Relaxed crystal structures

GeO2 (P3221), relaxed in PBE:
{"group": "P3_221", "cell": {"a": 5.094, "c": 5.768}, "sites": [["Ge", "3a", 0.4558, 0, "2/3"], ["O", "6c", 0.0994, 0.7019, 0.5752]]}

CdGeO3 (R-3), relaxed in PBE:
{"group": "R-3", "cell": {"a": 5.186, "c": 15.221}, "sites": [["Cd", "6c", 0, 0, 0.3679], ["Ge", "6c", 0, 0, 0.1596], ["O", "18f", 0.3226, 0.0493, 0.2378]]}

PbGeO3 (R-3), relaxed in PBE:
{"group": "R-3", "cell": {"a": 5.097, "c": 23.984}, "sites": [["Pb", "6c", 0, 0, 0.4061], ["Ge", "6c", 0, 0, 0.1667], ["O", "18f", 0.3333, 0.0443, 0.2112]]}

Pb2Ge3O8 (C2/m), relaxed in PBE:
{"group": "C2/m", "cell": {"a": 13.095, "b": 5.931, "c": 5.054, "beta": 109.52}, "sites": [["Pb", "4i", 0.19, 0.5, 0.6564], ["Ge", "2c", 0, 0, 0.5], ["Ge", "4g", 0, 0.2557, 0], ["O", "8j", 0.0817, 0.2256, 0.3869], ["O", "4i", 0.0819, 0, 0.8972], ["O", "4i", 0.0908, 0.5, 0.9631]]}

Lu2Ge3O6N2 (C2/m), relaxed in PBE:
{"group": "C2/m", "cell": {"a": 11.013, "b": 5.856, "c": 5.052, "beta": 110.17}, "sites": [["Lu", "4i", 0.2244, 0.5, 0.6785], ["Ge", "2c", 0, 0, 0.5], ["Ge", "4g", 0, 0.25, 0], ["O", "8j", 0.1152, 0.228, 0.4013], ["N", "4i", 0.0992, 0, 0.8955], ["O", "4i", 0.0983, 0.5, 0.931]]}

HfGe2O6 (P42/mnm), relaxed in PBE:
{"group": "P4_2/mnm", "cell": {"a": 4.632, "c": 9.059}, "sites": [["Hf", "2a", 0, 0, 0], ["Ge", "4e", 0, 0, 0.3334], ["O", "4f", 0.3183, 0.3183, 0], ["O", "8j", 0.2985, 0.2985, 0.3232]]}
